Relaxed structures from a DFT study of interstitial O at the Σ11 (113)[1-10] symmetric tilt grain boundary in fluorite CoSi2

They can include metastable forms and reference structures, such as a clean host or a free molecule. Learned potentials proposed many of the starting structures, and made any amorphous part.

A slab (Co60OSi120, net moment 1.2 μB), relaxed in r2SCAN with the first 26 atoms held:
181
Lattice="9.3966 6.233 0 -5.638 6.233 0 0 0 36.9" pbc="T T F"
Si 1.898 6.158 16.86
Si 3.777 12.391 16.86
Si -1.894 6.297 16.988
Si 5.623 6.297 16.988
Co -0.006 2.196 17.152
Co 1.874 8.429 17.152
Si -3.769 4.502 17.34
Si 3.748 4.502 17.34
Si -0.004 4.662 17.339
Si 1.875 10.895 17.339
Co -3.834 6.801 18.39
Co 3.683 6.801 18.39
Co 0.057 6.857 18.439
Co 7.574 6.857 18.439
Si -1.757 2.994 18.504
Si 1.75 2.966 18.503
Si 0.123 9.226 18.504
Si 3.63 9.199 18.503
Si -3.775 4.689 19.567
Si 3.742 4.689 19.567
Si 0.009 4.753 19.599
Si 1.889 10.986 19.599
Si -1.894 6.41 19.857
Si 5.624 6.41 19.857
Si 0.006 0.122 19.954
Si 1.886 6.355 19.954
Si 0.2 3.333 6.405
Si 1.363 9.927 6.516
Co 0.08 5.617 6.811
O -3.217 6.482 6.846
Si -1.634 1.854 6.993
Co 7.188 5.864 6.958
Si -0.063 7.906 7.213
Si 1.979 1.842 7.26
Si 3.771 7.86 7.307
Si -1.853 6.272 7.872
Si 1.813 6.208 8.049
Si 5.344 5.982 8.056
Si 9.083 6.248 8.051
Co 5.756 8.229 8.168
Co 1.918 8.478 8.282
Co -1.83 8.535 8.444
Co 0.094 2.16 8.489
Si -0.007 4.433 8.72
Si -3.757 4.197 8.754
Si 3.678 4.475 8.828
Si 1.804 10.724 8.803
Si -1.847 2.697 9.553
Si 3.796 8.921 9.568
Si 0.05 8.966 9.64
Si 1.913 2.749 9.685
Co -1.966 5.01 9.796
Co 3.805 11.193 9.84
Co 1.834 5.053 9.981
Co 5.602 4.984 10.07
Si -1.888 7.28 10.349
Si 0.035 1.015 10.424
Si 1.867 7.311 10.377
Si 5.654 7.266 10.351
Si -3.764 5.564 11.146
Si -0.083 5.571 11.102
Si 7.542 5.571 11.139
Si 3.717 5.573 11.212
Co 1.903 1.573 11.644
Co -0.006 7.804 11.61
Co 3.766 7.846 11.57
Co 7.516 7.826 11.578
Si -1.901 3.888 11.904
Si 3.771 10.124 11.942
Si 5.618 3.84 12.032
Si 1.881 3.869 11.985
Si -0.005 2.159 12.799
Si -1.873 8.389 12.834
Si 1.884 8.391 12.798
Si 5.64 8.387 12.805
Co -0.026 4.465 13.101
Co 1.89 10.698 13.121
Co -3.756 4.45 13.152
Co 3.741 4.448 13.206
Si -3.764 6.706 13.634
Si -0.002 6.712 13.62
Si 3.755 6.725 13.599
Si 7.519 6.721 13.604
Si -1.881 5.022 14.339
Si 1.849 5.028 14.343
Si 3.757 11.259 14.337
Si 5.645 5.029 14.35
Co -0.009 1.045 14.877
Co -1.878 7.257 14.892
Co 1.879 7.279 14.873
Co 5.639 7.266 14.877
Si -0.017 3.357 15.057
Si 1.876 9.587 15.064
Si 5.641 9.55 15.121
Si 3.759 3.306 15.15
Si 1.945 1.595 16.061
Si -0.078 7.848 16.078
Si 3.826 7.829 16.053
Si 7.434 7.851 16.073
Co -1.857 3.93 16.397
Co 1.842 3.881 16.381
Co 5.662 3.929 16.399
Co 3.727 10.113 16.381
Co 1.869 4.015 20.518
Co -1.877 4.078 20.499
Co 5.641 4.078 20.498
Co 3.748 10.249 20.517
Si 1.879 1.738 20.76
Si -0.006 7.999 20.758
Si 3.758 7.971 20.759
Si 7.512 8 20.758
Si -0.013 3.453 21.746
Si 3.764 3.459 21.744
Si 1.866 9.686 21.745
Si 5.643 9.692 21.744
Co -0.003 1.18 21.95
Co -1.881 7.415 21.931
Co 1.876 7.413 21.95
Co 5.636 7.414 21.93
Si -1.888 5.171 22.521
Si 1.877 5.164 22.509
Si 5.63 5.17 22.521
Si 3.756 11.396 22.509
Si -3.757 6.849 23.203
Si 3.76 6.848 23.203
Si -0.006 6.861 23.221
Si 7.511 6.861 23.221
Co -3.765 4.593 23.724
Co -0.001 4.602 23.704
Co 3.752 4.593 23.724
Co 1.878 10.834 23.704
Si -0.01 2.302 24.013
Si -1.891 8.521 24.029
Si 1.87 8.535 24.013
Si 5.626 8.521 24.03
Si -1.874 4.027 24.89
Si 1.869 4.01 24.887
Si 5.643 4.028 24.89
Si 3.748 10.242 24.887
Co 1.843 1.705 25.224
Co 3.723 7.938 25.224
Co 0.012 7.976 25.238
Co 7.529 7.976 25.238
Si -3.77 5.705 25.711
Si 0.033 5.729 25.675
Si 3.747 5.705 25.711
Si 7.55 5.728 25.675
Si -1.886 7.408 26.418
Si 5.631 7.408 26.418
Si -0.024 1.167 26.505
Si 1.855 7.4 26.505
Co 1.842 5.126 26.946
Co -1.815 5.177 26.904
Co 5.702 5.177 26.904
Co 3.721 11.359 26.946
Si 1.808 2.824 27.175
Si -1.876 2.875 27.232
Si 0.004 9.108 27.232
Si 3.688 9.057 27.175
Si -3.681 4.613 28.012
Si 3.836 4.613 28.012
Si -0.068 4.551 28.166
Si 1.812 10.784 28.167
Co -1.944 8.599 28.337
Co 5.573 8.6 28.337
Co -0.043 2.299 28.575
Co 1.837 8.532 28.575
Si 0.01 0.061 28.933
Si -1.862 6.331 28.938
Si 1.89 6.294 28.933
Si 5.656 6.331 28.938
Co 1.912 3.968 29.23
Co 3.792 10.201 29.229
Si 1.911 1.695 29.65
Si -0.124 8.047 29.569
Si 7.393 8.047 29.569
Si 3.79 7.928 29.65
Co -3.761 5.688 29.964
Co 3.756 5.688 29.964
Si 3.923 3.505 30.415
Si 5.802 9.738 30.415

A slab (Co60OSi120, net moment 1.3 μB), relaxed in r2SCAN with the first 26 atoms held:
181
Lattice="9.3966 6.233 0 -5.638 6.233 0 0 0 36.9" pbc="T T F"
Si 1.898 6.158 16.86
Si 3.777 12.391 16.86
Si -1.894 6.297 16.988
Si 5.623 6.297 16.988
Co -0.006 2.196 17.152
Co 1.874 8.429 17.152
Si -3.769 4.502 17.34
Si 3.748 4.502 17.34
Si -0.004 4.662 17.339
Si 1.875 10.895 17.339
Co -3.834 6.801 18.39
Co 3.683 6.801 18.39
Co 0.057 6.857 18.439
Co 7.574 6.857 18.439
Si -1.757 2.994 18.504
Si 1.75 2.966 18.503
Si 0.123 9.226 18.504
Si 3.63 9.199 18.503
Si -3.775 4.689 19.567
Si 3.742 4.689 19.567
Si 0.009 4.753 19.599
Si 1.889 10.986 19.599
Si -1.894 6.41 19.857
Si 5.624 6.41 19.857
Si 0.006 0.122 19.954
Si 1.886 6.355 19.954
Si -0.046 3.308 6.503
Si 1.834 9.541 6.502
Co 0.043 5.592 6.836
Co 7.56 5.592 6.836
Si 0.107 7.9 7.226
Si 7.625 7.9 7.226
Si 1.733 1.738 7.259
Si 3.613 7.971 7.258
Si -1.783 6.137 7.972
Si 5.734 6.137 7.972
Si -5.604 6.227 7.971
Si 1.913 6.227 7.971
Co -1.922 8.365 8.243
Co 5.595 8.365 8.243
Co -0.018 2.237 8.615
Co 1.861 8.469 8.614
Si -3.781 4.382 8.699
Si 3.736 4.382 8.699
Si 0.026 4.477 8.771
Si 1.905 10.71 8.771
Si -1.976 2.722 9.588
Si 1.93 2.734 9.624
Si -0.096 8.956 9.588
Si 3.809 8.967 9.623
Co -1.923 5.003 9.905
Co 1.917 5.003 9.946
Co 5.594 5.003 9.905
Co 3.797 11.236 9.946
Si -1.897 7.275 10.334
Si 5.621 7.275 10.334
Si -0.006 0.995 10.457
Si 1.873 7.229 10.457
Si -0.017 5.571 11.12
Si 7.501 5.571 11.12
Si -3.75 5.572 11.176
Si 3.767 5.572 11.176
Co 1.9 1.593 11.616
Co -0.039 7.818 11.599
Co 3.779 7.826 11.616
Co 7.478 7.818 11.599
Si -1.896 3.873 11.955
Si 1.89 3.88 11.967
Si 5.621 3.873 11.955
Si 3.769 10.113 11.967
Si -0.014 2.16 12.794
Si -1.883 8.397 12.834
Si 1.866 8.393 12.794
Si 5.634 8.397 12.834
Co -0.008 4.467 13.11
Co 1.871 10.7 13.11
Co -3.758 4.453 13.177
Co 3.759 4.452 13.177
Si -3.767 6.714 13.621
Si 0 6.715 13.613
Si 3.75 6.714 13.621
Si 7.517 6.715 13.613
Si -1.876 5.024 14.346
Si 1.865 5.026 14.338
Si 5.642 5.024 14.346
Si 3.744 11.259 14.338
Co -0.007 1.048 14.874
Co -1.88 7.261 14.885
Co 1.872 7.281 14.874
Co 5.637 7.261 14.885
Si 3.762 3.315 15.136
Si -0.011 3.357 15.059
Si 5.642 9.548 15.135
Si 1.868 9.59 15.059
Si 1.945 1.595 16.057
Si 3.825 7.828 16.057
Si -0.081 7.85 16.076
Si 7.436 7.85 16.075
Co -1.856 3.929 16.399
Co 1.845 3.879 16.38
Co 5.661 3.929 16.399
Co 3.724 10.113 16.38
Co 1.869 4.015 20.517
Co -1.877 4.078 20.497
Co 5.642 4.079 20.498
Co 3.748 10.248 20.517
Si 1.878 1.737 20.759
Si -0.006 8 20.758
Si 3.757 7.971 20.762
Si 7.512 7.999 20.757
Si -0.013 3.451 21.742
Si 3.766 3.46 21.744
Si 1.866 9.688 21.75
Si 5.644 9.69 21.742
Co -1.882 7.417 21.93
Co 5.636 7.414 21.93
Co -0.004 1.179 21.95
Co 1.873 7.415 21.954
Si -1.887 5.173 22.516
Si 1.876 5.167 22.506
Si 5.632 5.17 22.52
Si 3.756 11.395 22.51
Si -3.757 6.849 23.209
Si -0.01 6.864 23.23
Si 3.759 6.851 23.207
Si 7.512 6.857 23.221
Co -3.763 4.591 23.716
Co -0.001 4.602 23.696
Co 3.752 4.596 23.72
Co 1.879 10.833 23.71
Si -0.006 2.301 24.014
Si -1.893 8.525 24.029
Si 1.861 8.533 24.022
Si 5.629 8.52 24.03
Si -1.874 4.014 24.877
Si 1.868 4.015 24.882
Si 5.64 4.026 24.888
Si 3.753 10.245 24.887
Co 1.85 1.714 25.229
Co 3.724 7.944 25.227
Co 7.534 7.964 25.239
Co -0.006 7.981 25.254
Si -3.762 5.706 25.698
Si 0.029 5.727 25.67
Si 3.743 5.709 25.707
Si 7.558 5.718 25.692
Si 5.636 7.394 26.412
Si -0.011 1.173 26.502
Si -1.898 7.417 26.45
Si 1.849 7.41 26.504
Co 1.841 5.134 26.929
Co -1.822 5.167 26.875
Co 5.692 5.161 26.9
Co 3.758 11.368 26.948
Si 1.825 2.842 27.172
Si -1.853 2.875 27.226
Si 3.69 9.06 27.175
Si -0.033 9.103 27.251
Si 3.827 4.601 28.009
Si -3.652 4.604 28.062
Si -0.074 4.557 28.183
Si 1.815 10.807 28.17
Co 5.587 8.59 28.328
Co -1.993 8.547 28.452
Co -0.01 2.287 28.596
Co 1.822 8.555 28.567
Si 0.072 0.062 28.895
Si -1.877 6.297 28.867
Si 1.88 6.318 28.92
Si 5.657 6.327 28.931
Co 1.918 4.018 29.21
Co 3.799 10.21 29.215
Si 7.411 8.044 29.548
Si 3.786 7.947 29.648
Si -0.112 8.08 29.588
Si 1.828 1.883 29.88
Co 3.749 5.721 29.949
Co -3.718 5.663 30.141
Si 3.931 3.572 30.424
Si 5.794 9.69 30.409
O -3.694 7.197 31.201

A slab (Co60OSi120), relaxed in r2SCAN with the first 26 atoms held:
181
Lattice="9.3966 6.233 0 -5.638 6.233 0 0 0 36.9" pbc="T T F"
Si 1.898 6.158 16.86
Si 3.777 12.391 16.86
Si -1.894 6.297 16.988
Si 5.623 6.297 16.988
Co -0.006 2.196 17.152
Co 1.874 8.429 17.152
Si -3.769 4.502 17.34
Si 3.748 4.502 17.34
Si -0.004 4.662 17.339
Si 1.875 10.895 17.339
Co -3.834 6.801 18.39
Co 3.683 6.801 18.39
Co 0.057 6.857 18.439
Co 7.574 6.857 18.439
Si -1.757 2.994 18.504
Si 1.75 2.966 18.503
Si 0.123 9.226 18.504
Si 3.63 9.199 18.503
Si -3.775 4.689 19.567
Si 3.742 4.689 19.567
Si 0.009 4.753 19.599
Si 1.889 10.986 19.599
Si -1.894 6.41 19.857
Si 5.624 6.41 19.857
Si 0.006 0.122 19.954
Si 1.886 6.355 19.954
O 1.261 2.48 5.928
Si -0.105 3.317 6.507
Si 1.813 9.521 6.498
Co 0.008 5.594 6.821
Co 7.541 5.572 6.834
Si 0.091 7.914 7.24
Si 7.595 7.872 7.226
Si 1.78 1.658 7.293
Si 3.59 7.965 7.256
Si -1.826 6.15 7.946
Si 5.729 6.13 7.978
Si 1.885 6.239 7.984
Si 3.766 12.442 7.976
Co 5.576 8.354 8.243
Co -1.915 8.355 8.299
Co -0.009 2.219 8.571
Co 1.85 8.473 8.628
Si -3.794 4.379 8.694
Si 3.733 4.364 8.714
Si 0.059 4.471 8.775
Si 1.895 10.705 8.773
Si -1.982 2.709 9.566
Si 1.914 2.753 9.628
Si -0.094 8.959 9.614
Si 3.799 8.962 9.627
Co -1.917 4.987 9.87
Co 5.588 5.008 9.913
Co 3.79 11.233 9.944
Co 1.921 5.017 9.954
Si -1.898 7.261 10.348
Si 5.614 7.276 10.34
Si -0.002 0.988 10.451
Si 1.872 7.237 10.472
Si -0.024 5.569 11.114
Si 7.499 5.57 11.126
Si -3.747 5.567 11.162
Si 3.767 5.577 11.188
Co 1.892 1.59 11.613
Co -0.041 7.812 11.613
Co 3.78 7.83 11.625
Co 7.485 7.824 11.582
Si -1.891 3.875 11.941
Si 1.887 3.879 11.969
Si 5.619 3.871 11.962
Si 3.768 10.115 11.966
Si -0.015 2.163 12.791
Si -1.889 8.398 12.836
Si 1.865 8.394 12.8
Si 5.642 8.397 12.83
Co -0.011 4.469 13.109
Co 1.869 10.699 13.113
Co -3.754 4.455 13.167
Co 3.757 4.453 13.182
Si -3.769 6.714 13.619
Si -0.001 6.714 13.624
Si 3.751 6.714 13.626
Si 7.517 6.718 13.604
Si -1.876 5.023 14.347
Si 1.862 5.026 14.34
Si 5.642 5.026 14.349
Si 3.746 11.258 14.336
Co -0.008 1.048 14.872
Co -1.883 7.261 14.886
Co 1.873 7.28 14.878
Co 5.64 7.263 14.883
Si 3.761 3.313 15.138
Si -0.012 3.357 15.057
Si 1.87 9.591 15.061
Si 5.643 9.551 15.13
Si 1.942 1.594 16.056
Si 3.827 7.829 16.056
Si -0.083 7.85 16.075
Si 7.436 7.85 16.074
Co -1.856 3.929 16.399
Co 1.844 3.88 16.381
Co 5.661 3.929 16.4
Co 3.725 10.113 16.38
Co 1.869 4.016 20.517
Co -1.877 4.078 20.499
Co 5.641 4.079 20.499
Co 3.749 10.249 20.517
Si 1.879 1.738 20.76
Si -0.006 8 20.758
Si 3.758 7.971 20.759
Si 7.512 8 20.758
Si -0.013 3.453 21.745
Si 3.764 3.459 21.745
Si 1.867 9.686 21.745
Si 5.644 9.693 21.745
Co -0.004 1.18 21.95
Co -1.881 7.415 21.93
Co 1.876 7.413 21.95
Co 5.636 7.415 21.93
Si -1.888 5.171 22.52
Si 1.877 5.164 22.509
Si 5.63 5.171 22.52
Si 3.756 11.397 22.509
Si -3.757 6.849 23.203
Si 3.76 6.849 23.203
Si -0.007 6.862 23.221
Si 7.511 6.861 23.22
Co -3.765 4.594 23.724
Co -0.001 4.601 23.703
Co 3.753 4.594 23.724
Co 1.878 10.834 23.704
Si -0.01 2.302 24.013
Si -1.891 8.521 24.03
Si 1.87 8.535 24.013
Si 5.626 8.521 24.03
Si -1.874 4.028 24.89
Si 1.869 4.01 24.886
Si 5.643 4.027 24.89
Si 3.748 10.243 24.886
Co 1.844 1.705 25.225
Co 3.723 7.938 25.225
Co 0.012 7.976 25.238
Co 7.529 7.976 25.238
Si -3.77 5.705 25.711
Si 0.033 5.728 25.675
Si 3.747 5.705 25.711
Si 7.55 5.728 25.675
Si -1.886 7.407 26.418
Si 5.631 7.408 26.418
Si -0.024 1.166 26.504
Si 1.855 7.4 26.504
Co 1.842 5.126 26.945
Co -1.815 5.177 26.904
Co 5.702 5.177 26.904
Co 3.721 11.359 26.945
Si 1.808 2.824 27.177
Si -1.876 2.875 27.232
Si 0.004 9.108 27.232
Si 3.687 9.057 27.177
Si -3.681 4.613 28.015
Si 3.836 4.614 28.015
Si -0.067 4.55 28.167
Si 1.812 10.783 28.167
Co -1.944 8.599 28.337
Co 5.573 8.599 28.338
Co -0.043 2.297 28.574
Co 1.836 8.53 28.574
Si 0.012 0.059 28.933
Si -1.862 6.331 28.939
Si 1.891 6.292 28.933
Si 5.655 6.331 28.939
Co 1.913 3.968 29.231
Co 3.792 10.201 29.231
Si -0.124 8.045 29.567
Si 7.394 8.045 29.567
Si 1.912 1.696 29.654
Si 3.791 7.929 29.654
Co -3.76 5.688 29.969
Co 3.757 5.688 29.969
Si 3.923 3.504 30.416
Si 5.802 9.737 30.416

A slab (Co60OSi120), relaxed in r2SCAN with the first 26 atoms held:
181
Lattice="9.3966 6.233 0 -5.638 6.233 0 0 0 36.9" pbc="T T F"
Si 1.898 6.158 16.86
Si 3.777 12.391 16.86
Si -1.894 6.297 16.988
Si 5.623 6.297 16.988
Co -0.006 2.196 17.152
Co 1.874 8.429 17.152
Si -3.769 4.502 17.34
Si 3.748 4.502 17.34
Si -0.004 4.662 17.339
Si 1.875 10.895 17.339
Co -3.834 6.801 18.39
Co 3.683 6.801 18.39
Co 0.057 6.857 18.439
Co 7.574 6.857 18.439
Si -1.757 2.994 18.504
Si 1.75 2.966 18.503
Si 0.123 9.226 18.504
Si 3.63 9.199 18.503
Si -3.775 4.689 19.567
Si 3.742 4.689 19.567
Si 0.009 4.753 19.599
Si 1.889 10.986 19.599
Si -1.894 6.41 19.857
Si 5.624 6.41 19.857
Si 0.006 0.122 19.954
Si 1.886 6.355 19.954
Si -0.094 3.343 6.481
Si 1.848 9.584 6.489
Co -0.106 5.645 6.803
Co 7.609 5.646 6.801
O 3.088 6.443 6.922
Si 1.696 1.781 7.25
Si 0.083 7.966 7.199
Si 3.622 8.041 7.203
Si 7.611 7.952 7.208
Si 0.036 0.047 7.982
Si -1.903 6.096 8.002
Si 5.854 6.212 7.989
Si 1.761 6.288 7.972
Co -1.948 8.329 8.246
Co 5.572 8.383 8.249
Co -0.045 2.284 8.625
Co 1.829 8.523 8.603
Si -3.762 4.394 8.701
Si 0.006 4.515 8.731
Si 1.932 10.755 8.732
Si 3.739 4.276 8.806
Si -2.005 2.718 9.608
Si 1.904 2.717 9.628
Si -0.12 8.924 9.593
Si 3.781 8.951 9.633
Co 5.592 5 9.847
Co 1.923 5.019 9.868
Co 3.804 11.246 9.92
Co -1.901 4.986 9.953
Si -1.9 7.258 10.349
Si 5.609 7.276 10.346
Si 1.896 7.253 10.433
Si -0.015 1.007 10.451
Si 0.008 5.573 11.12
Si 7.498 5.563 11.108
Si -3.751 5.566 11.181
Si 3.763 5.574 11.163
Co 1.895 1.594 11.617
Co -0.03 7.818 11.597
Co 3.78 7.822 11.628
Co 7.472 7.8 11.606
Si 1.889 3.891 11.945
Si 5.621 3.881 11.94
Si -1.898 3.855 11.976
Si 3.773 10.112 11.954
Si -0.016 2.156 12.797
Si -1.882 8.396 12.83
Si 1.867 8.389 12.797
Si 5.633 8.395 12.843
Co -0.002 4.464 13.107
Co 1.871 10.695 13.097
Co -3.763 4.452 13.181
Co 3.758 4.454 13.162
Si -3.769 6.714 13.624
Si 0.002 6.714 13.613
Si 3.752 6.713 13.625
Si 7.515 6.709 13.62
Si -1.874 5.024 14.346
Si 1.869 5.026 14.335
Si 5.64 5.022 14.34
Si 3.74 11.257 14.337
Co -0.011 1.047 14.877
Co -1.879 7.262 14.883
Co 1.873 7.279 14.876
Co 5.639 7.258 14.891
Si 3.762 3.317 15.129
Si -0.01 3.356 15.059
Si 5.64 9.546 15.138
Si 1.869 9.591 15.055
Si 1.946 1.596 16.055
Si 3.826 7.829 16.06
Si -0.081 7.851 16.074
Si 7.435 7.85 16.081
Co -1.856 3.93 16.398
Co 1.845 3.88 16.379
Co 5.661 3.93 16.396
Co 3.723 10.114 16.381
Co 1.869 4.016 20.517
Co -1.876 4.078 20.499
Co 5.641 4.079 20.498
Co 3.749 10.249 20.517
Si 1.878 1.738 20.76
Si -0.006 8 20.758
Si 3.758 7.971 20.76
Si 7.512 8 20.758
Si -0.013 3.453 21.745
Si 3.764 3.459 21.744
Si 1.867 9.686 21.745
Si 5.644 9.692 21.745
Co -0.004 1.18 21.95
Co -1.882 7.415 21.93
Co 1.876 7.413 21.95
Co 5.636 7.415 21.93
Si -1.888 5.171 22.521
Si 1.877 5.163 22.509
Si 5.63 5.171 22.52
Si 3.756 11.396 22.509
Si -3.757 6.849 23.204
Si 3.76 6.849 23.203
Si -0.007 6.861 23.221
Si 7.511 6.861 23.221
Co -3.765 4.593 23.724
Co -0.002 4.601 23.704
Co 3.752 4.593 23.724
Co 1.878 10.834 23.703
Si -0.01 2.302 24.013
Si -1.892 8.521 24.03
Si 1.869 8.535 24.013
Si 5.626 8.521 24.03
Si -1.874 4.028 24.89
Si 1.869 4.01 24.886
Si 5.643 4.028 24.89
Si 3.748 10.243 24.886
Co 1.844 1.705 25.225
Co 3.723 7.938 25.225
Co 0.011 7.976 25.238
Co 7.529 7.976 25.238
Si -3.77 5.705 25.711
Si 0.033 5.729 25.675
Si 3.747 5.705 25.711
Si 7.55 5.729 25.674
Si -1.886 7.408 26.418
Si 5.631 7.408 26.418
Si -0.024 1.167 26.504
Si 1.855 7.4 26.504
Co 1.841 5.126 26.945
Co -1.815 5.177 26.904
Co 5.702 5.177 26.904
Co 3.721 11.359 26.945
Si 1.808 2.824 27.177
Si -1.876 2.875 27.232
Si 0.004 9.108 27.232
Si 3.687 9.057 27.176
Si -3.681 4.614 28.015
Si 3.836 4.614 28.015
Si -0.068 4.55 28.167
Si 1.812 10.783 28.167
Co -1.944 8.599 28.338
Co 5.573 8.599 28.337
Co -0.043 2.297 28.575
Co 1.836 8.53 28.575
Si 0.011 0.06 28.933
Si -1.862 6.331 28.939
Si 1.891 6.293 28.933
Si 5.655 6.332 28.939
Co 1.912 3.968 29.231
Co 3.792 10.201 29.231
Si -0.124 8.046 29.567
Si 7.393 8.045 29.567
Si 1.912 1.696 29.654
Si 3.791 7.929 29.654
Co -3.761 5.688 29.969
Co 3.757 5.688 29.969
Si 3.923 3.504 30.416
Si 5.802 9.737 30.416
